Relaxed structures from a DFT study of MoSi2 (I4/mmm); C11b structure, in shear on (011) along [100]

They can include metastable forms, forms that only their symmetry keeps from distorting, and reference structures, such as a clean host or a free molecule. Many lattices were held, and may come from another functional.

The crystal (MoSi2), relaxed in r2SCAN with its shear strain held at 1.4% and its other strains free:
{"group": "P-1", "cell": {"a": 3.202, "b": 3.203, "c": 4.503, "alpha": 110.56, "beta": 110.27, "gamma": 90.75}, "sites": [["Mo", "1a", 0, 0, 0], ["Si", "2i", 0.3355, 0.3353, 0.6706]]}

The crystal (MoSi2), relaxed in r2SCAN with its shear strain held at 3.5% and its other strains free:
{"group": "P-1", "cell": {"a": 3.202, "b": 3.207, "c": 4.485, "alpha": 110.31, "beta": 109.52, "gamma": 91.86}, "sites": [["Mo", "1a", 0, 0, 0], ["Si", "2i", 0.3359, 0.3354, 0.6705]]}

The crystal (MoSi2), relaxed in r2SCAN with its shear strain held at 7% and its other strains free:
{"group": "P-1", "cell": {"a": 3.202, "b": 3.222, "c": 4.459, "alpha": 110.01, "beta": 108.25, "gamma": 93.71}, "sites": [["Mo", "1a", 0, 0, 0], ["Si", "2i", 0.3361, 0.3357, 0.6703]]}

The crystal (MoSi2), relaxed in r2SCAN with its shear strain held at 10.5% and its other strains free:
{"group": "P-1", "cell": {"a": 3.203, "b": 3.245, "c": 4.441, "alpha": 109.9, "beta": 106.93, "gamma": 95.52}, "sites": [["Mo", "1a", 0, 0, 0], ["Si", "2i", 0.3354, 0.3365, 0.6698]]}

The crystal (MoSi2), relaxed in r2SCAN with its shear strain held at 14% and its other strains free:
{"group": "P-1", "cell": {"a": 3.203, "b": 3.28, "c": 4.429, "alpha": 110.0, "beta": 105.57, "gamma": 97.28}, "sites": [["Mo", "1a", 0, 0, 0], ["Si", "2i", 0.3331, 0.3385, 0.6691]]}

The crystal (MoSi2), relaxed in r2SCAN with its shear strain held at 21% and its other strains free:
{"group": "P-1", "cell": {"a": 3.223, "b": 3.37, "c": 4.438, "alpha": 110.84, "beta": 102.8, "gamma": 100.6}, "sites": [["Mo", "1a", 0, 0, 0], ["Si", "2i", 0.3037, 0.3626, 0.6664]]}

The crystal (MoSi2), relaxed in r2SCAN with its shear strain held at 19.25% and its other strains free:
{"group": "P-1", "cell": {"a": 3.211, "b": 3.345, "c": 4.43, "alpha": 110.58, "beta": 103.43, "gamma": 99.77}, "sites": [["Mo", "1a", 0, 0, 0], ["Si", "2i", 0.3146, 0.354, 0.6674]]}

The crystal (MoSi2), relaxed in r2SCAN with its shear strain held at 17.5% and its other strains free:
{"group": "P-1", "cell": {"a": 3.207, "b": 3.322, "c": 4.427, "alpha": 110.33, "beta": 104.14, "gamma": 98.96}, "sites": [["Mo", "1a", 0, 0, 0], ["Si", "2i", 0.3227, 0.3475, 0.6681]]}

The crystal (MoSi2), relaxed in PBEsol with its shear strain held at 1.4% and its other strains free:
{"group": "P-1", "cell": {"a": 3.192, "b": 3.193, "c": 4.502, "alpha": 110.49, "beta": 110.2, "gamma": 90.75}, "sites": [["Mo", "1a", 0, 0, 0], ["Si", "2i", 0.3353, 0.3351, 0.6702]]}

The crystal (MoSi2), relaxed in PBEsol with its shear strain held at 3.5% and its other strains free:
{"group": "P-1", "cell": {"a": 3.192, "b": 3.197, "c": 4.483, "alpha": 110.25, "beta": 109.45, "gamma": 91.86}, "sites": [["Mo", "1a", 0, 0, 0], ["Si", "2i", 0.3356, 0.3352, 0.6701]]}

The crystal (MoSi2), relaxed in PBEsol with its shear strain held at 7% and its other strains free:
{"group": "P-1", "cell": {"a": 3.191, "b": 3.211, "c": 4.458, "alpha": 109.97, "beta": 108.16, "gamma": 93.7}, "sites": [["Mo", "1a", 0, 0, 0], ["Si", "2i", 0.3357, 0.3356, 0.6699]]}

The crystal (MoSi2), relaxed in PBEsol with its shear strain held at 10.5% and its other strains free:
{"group": "P-1", "cell": {"a": 3.191, "b": 3.235, "c": 4.44, "alpha": 109.89, "beta": 106.82, "gamma": 95.5}, "sites": [["Mo", "1a", 0, 0, 0], ["Si", "2i", 0.335, 0.3364, 0.6694]]}

The crystal (MoSi2), relaxed in PBEsol with its shear strain held at 14% and its other strains free:
{"group": "P-1", "cell": {"a": 3.19, "b": 3.269, "c": 4.43, "alpha": 110.03, "beta": 105.41, "gamma": 97.24}, "sites": [["Mo", "1a", 0, 0, 0], ["Si", "2i", 0.3325, 0.3385, 0.6686]]}

The crystal (MoSi2), relaxed in PBEsol with its shear strain held at 17.5% and its other strains free:
{"group": "P-1", "cell": {"a": 3.19, "b": 3.312, "c": 4.431, "alpha": 110.45, "beta": 103.9, "gamma": 98.89}, "sites": [["Mo", "1a", 0, 0, 0], ["Si", "2i", 0.3229, 0.3463, 0.6676]]}

The crystal (MoSi2), relaxed in PBEsol with its shear strain held at 21% and its other strains free:
{"group": "P-1", "cell": {"a": 3.202, "b": 3.356, "c": 4.441, "alpha": 110.98, "beta": 102.46, "gamma": 100.5}, "sites": [["Mo", "1a", 0, 0, 0], ["Si", "2i", 0.3064, 0.3593, 0.666]]}

The crystal (MoSi2), relaxed in PBEsol with its shear strain held at 19.25% and its other strains free:
{"group": "P-1", "cell": {"a": 3.193, "b": 3.333, "c": 4.432, "alpha": 110.7, "beta": 103.15, "gamma": 99.69}, "sites": [["Mo", "1a", 0, 0, 0], ["Si", "2i", 0.3162, 0.3521, 0.667]]}

The crystal (MoSi2), relaxed in PBEsol with its shear strain held at 20.12% and its other strains free:
{"group": "P-1", "cell": {"a": 3.197, "b": 3.344, "c": 4.436, "alpha": 110.84, "beta": 102.8, "gamma": 100.1}, "sites": [["Mo", "1a", 0, 0, 0], ["Si", "2i", 0.3113, 0.3556, 0.6665]]}

The crystal (MoSi2), relaxed in PBEsol with its shear strain held at 18.52% and its other strains free:
{"group": "P-1", "cell": {"a": 3.193, "b": 3.323, "c": 4.431, "alpha": 110.57, "beta": 103.48, "gamma": 99.37}, "sites": [["Mo", "1a", 0, 0, 0], ["Si", "2i", 0.3189, 0.3497, 0.6673]]}

The crystal (MoSi2), relaxed in RPBE with its shear strain held at 1.4% and its other strains free:
{"group": "P-1", "cell": {"a": 3.229, "b": 3.231, "c": 4.548, "alpha": 110.53, "beta": 110.24, "gamma": 90.75}, "sites": [["Mo", "1a", 0, 0, 0], ["Si", "2i", 0.3352, 0.3351, 0.6701]]}

The crystal (MoSi2), relaxed in RPBE with its shear strain held at 3.5% and its other strains free:
{"group": "P-1", "cell": {"a": 3.229, "b": 3.235, "c": 4.529, "alpha": 110.28, "beta": 109.49, "gamma": 91.86}, "sites": [["Mo", "1a", 0, 0, 0], ["Si", "2i", 0.3356, 0.3352, 0.67]]}

The crystal (MoSi2), relaxed in RPBE with its shear strain held at 7% and its other strains free:
{"group": "P-1", "cell": {"a": 3.23, "b": 3.249, "c": 4.504, "alpha": 110.0, "beta": 108.21, "gamma": 93.71}, "sites": [["Mo", "1a", 0, 0, 0], ["Si", "2i", 0.3358, 0.3355, 0.6698]]}

The crystal (MoSi2), relaxed in RPBE with its shear strain held at 10.5% and its other strains free:
{"group": "P-1", "cell": {"a": 3.23, "b": 3.273, "c": 4.486, "alpha": 109.91, "beta": 106.88, "gamma": 95.51}, "sites": [["Mo", "1a", 0, 0, 0], ["Si", "2i", 0.335, 0.3363, 0.6693]]}

The crystal (MoSi2), relaxed in RPBE with its shear strain held at 14% and its other strains free:
{"group": "P-1", "cell": {"a": 3.23, "b": 3.308, "c": 4.476, "alpha": 110.06, "beta": 105.47, "gamma": 97.25}, "sites": [["Mo", "1a", 0, 0, 0], ["Si", "2i", 0.3309, 0.3399, 0.6684]]}

The crystal (MoSi2), relaxed in RPBE with its shear strain held at 21% and its other strains free:
{"group": "P-1", "cell": {"a": 3.248, "b": 3.395, "c": 4.489, "alpha": 110.99, "beta": 102.57, "gamma": 100.52}, "sites": [["Mo", "1a", 0, 0, 0], ["Si", "2i", 0.3037, 0.3617, 0.6655]]}

The crystal (MoSi2), relaxed in RPBE with its shear strain held at 19.25% and its other strains free:
{"group": "P-1", "cell": {"a": 3.239, "b": 3.372, "c": 4.481, "alpha": 110.71, "beta": 103.26, "gamma": 99.71}, "sites": [["Mo", "1a", 0, 0, 0], ["Si", "2i", 0.3132, 0.3544, 0.6665]]}

The crystal (MoSi2), relaxed in RPBE with its shear strain held at 17.5% and its other strains free:
{"group": "P-1", "cell": {"a": 3.233, "b": 3.349, "c": 4.476, "alpha": 110.43, "beta": 103.99, "gamma": 98.91}, "sites": [["Mo", "1a", 0, 0, 0], ["Si", "2i", 0.3215, 0.3478, 0.6674]]}
